Relaxed surfaces of NbAlCo2 (I4/mmm)

Miller indices refer to the conventional cell with roughly a = 4.2 Å, c = 11.9 Å. A slab's termination, or an adsorbate's site, needn't be the most stable one. Unless it was free, the lattice is the bulk crystal's, which may come from another functional.

A (114) slab (10 Al, 20 Co and 10 Nb atoms, net moment 17 μB), relaxed in r2SCAN:
40
Lattice="5.956 0 0 2.978 8.3914 0 0 0 23.2548" pbc="T T F"
Al 2.978 3.036 7.381
Nb 5.956 3.061 7.435
Al 2.978 7.312 7.437
Nb 5.956 7.256 7.359
Co 1.498 0.956 7.595
Co 4.458 0.956 7.595
Co 4.465 5.179 7.559
Co 7.447 5.179 7.559
Al 5.956 0.92 9.536
Nb 2.978 1.013 9.545
Co 1.433 3.07 9.498
Co 4.523 3.07 9.498
Nb 2.978 5.119 9.478
Al 5.956 5.196 9.543
Co 4.497 7.251 9.505
Co 7.415 7.251 9.505
Co 1.489 0.962 11.627
Co 4.467 0.962 11.627
Nb 5.956 3.029 11.595
Co 4.467 5.158 11.627
Co 7.445 5.158 11.627
Al 5.956 7.224 11.604
Al 2.978 3.091 11.651
Nb 2.978 7.286 11.659
Nb 2.978 0.911 13.71
Al 5.956 1.004 13.719
Al 2.978 5.119 13.712
Co 1.519 3.064 13.75
Co 4.437 3.064 13.75
Nb 5.956 5.196 13.777
Co 4.411 7.245 13.757
Co 7.501 7.245 13.757
Co 1.498 0.968 15.66
Co 4.458 0.968 15.66
Co 4.469 5.136 15.695
Co 7.443 5.136 15.695
Al 5.956 3.003 15.818
Nb 2.978 7.254 15.82
Nb 2.978 3.059 15.895
Al 5.956 7.28 15.874

A (100) slab (10 Al, 20 Co and 10 Nb atoms, net moment 16.8 μB), relaxed in r2SCAN:
40
Lattice="4.2115 0 0 0 11.8224 0 0 0 23.203" pbc="T T F"
Nb 0 1.504 7.343
Nb 0 10.318 7.343
Al 0 4.439 7.409
Al 0 7.384 7.409
Co 2.106 0 7.521
Co 2.106 2.965 7.544
Co 2.106 5.911 7.542
Co 2.106 8.857 7.544
Co 0 0 9.423
Al 2.106 1.435 9.502
Co 0 2.901 9.467
Nb 2.106 4.37 9.484
Co 0 5.911 9.498
Nb 2.106 7.453 9.484
Co 0 8.921 9.467
Al 2.106 10.388 9.502
Co 2.106 0 11.602
Nb 0 1.524 11.602
Co 2.106 2.928 11.602
Al 0 4.465 11.602
Co 2.106 5.911 11.602
Al 0 7.358 11.602
Co 2.106 8.895 11.602
Nb 0 10.298 11.602
Al 2.106 1.435 13.701
Co 0 2.901 13.736
Nb 2.106 4.37 13.719
Co 0 5.911 13.705
Nb 2.106 7.453 13.719
Co 0 8.921 13.736
Al 2.106 10.388 13.701
Co 0 0 13.78
Co 2.106 0 15.682
Co 2.106 2.965 15.659
Co 2.106 5.911 15.661
Co 2.106 8.857 15.659
Al 0 4.439 15.794
Al 0 7.384 15.794
Nb 0 1.504 15.86
Nb 0 10.318 15.86

A (101) slab (12 Al, 24 Co and 12 Nb atoms, net moment 15.4 μB), relaxed in r2SCAN:
48
Lattice="6.619 0 0 2.6797 7.9854 0 0 0 26.6819" pbc="T T F"
Co 3.468 7.732 7.716
Al 2.627 1.382 8.005
Al 3.946 5.302 7.984
Co 5.964 6.868 8.493
Co 4.575 2.916 8.627
Nb 5.256 0.492 8.814
Nb 6.583 4.398 8.799
Co 7.25 2.042 9.405
Co 8.554 5.989 9.378
Nb 2.66 3.557 9.824
Nb 4.036 7.524 9.9
Co 3.342 1.107 10.428
Co 4.716 5.073 10.385
Al 5.326 2.649 10.9
Al 6.669 6.649 10.869
Co 5.916 0.238 11.321
Co 7.249 4.227 11.313
Al 1.286 1.794 11.836
Al 2.619 5.78 11.819
Co 3.315 3.331 12.331
Co 4.662 7.319 12.39
Nb 5.25 4.901 12.837
Nb 3.906 0.91 12.853
Co 5.949 2.446 13.341
Co 7.289 6.439 13.341
Nb 1.373 3.982 13.829
Nb 2.709 7.976 13.845
Co 3.297 5.558 14.292
Co 1.965 1.561 14.351
Al 3.994 3.098 14.846
Al 5.34 7.098 14.863
Co 4.649 0.665 15.369
Co 5.982 4.654 15.361
Al 6.572 2.243 15.782
Al 7.909 6.228 15.813
Co 1.937 3.785 16.254
Co 3.243 7.804 16.297
Nb 3.923 5.354 16.782
Nb 2.619 1.335 16.857
Co 4.648 2.85 17.277
Co 6.024 6.888 17.304
Nb 5.315 0.494 17.883
Nb 6.642 4.4 17.868
Co 0.704 1.976 18.055
Co 8.613 6.01 18.189
Al 2.652 3.51 18.677
Al 4.013 7.575 18.698
Co 4.491 5.145 18.966

A (116) slab (14 Al, 28 Co and 14 Nb atoms, net moment 25 μB), relaxed in r2SCAN with the first 20 atoms held:
56
Lattice="5.956 0 0 0 10.7125 0 0 0 25.9105" pbc="T T F"
Al 0 9.019 11.049
Nb 2.978 9.077 11.136
Co 1.489 0.389 11.498
Co 4.467 0.389 11.498
Nb 2.978 2.414 11.86
Al 0 2.472 11.947
Co 1.489 4.504 12.32
Co 4.467 4.504 12.32
Al 2.978 6.535 12.692
Nb 0 6.593 12.78
Co 1.489 8.618 13.141
Co 4.467 8.618 13.141
Nb 0 10.643 13.503
Al 2.978 10.701 13.591
Co 1.489 2.02 13.963
Co 4.467 2.02 13.963
Al 0 4.052 14.335
Nb 2.978 4.11 14.423
Co 1.489 6.135 14.785
Co 4.467 6.135 14.785
Co 1.421 1.362 7.557
Co 4.535 1.362 7.557
Nb 2.978 3.294 7.835
Al 0 3.373 7.786
Co 1.511 5.367 8.393
Co 4.445 5.367 8.393
Nb 2.978 7.409 8.538
Al 0 7.427 8.631
Co 1.482 9.418 9.136
Co 4.474 9.418 9.136
Al 2.978 0.749 9.382
Nb 0 0.815 9.421
Co 1.53 2.891 9.86
Co 4.426 2.891 9.86
Nb 0 4.911 10.229
Al 2.978 4.959 10.313
Co 1.517 6.994 10.655
Co 4.439 6.994 10.655
Al 0 8.24 15.191
Nb 2.978 8.171 15.166
Co 1.517 10.255 15.635
Co 4.439 10.255 15.635
Nb 0 1.609 16.041
Al 2.978 1.573 15.955
Co 1.522 3.671 16.452
Co 4.434 3.671 16.452
Nb 0 5.73 16.872
Al 2.978 5.809 16.908
Co 1.477 7.846 17.087
Co 4.479 7.846 17.087
Al 0 9.815 17.641
Nb 2.978 9.818 17.743
Co 1.551 1.212 17.92
Co 4.405 1.212 17.92
Al 0 3.138 18.437
Nb 2.978 3.198 18.388
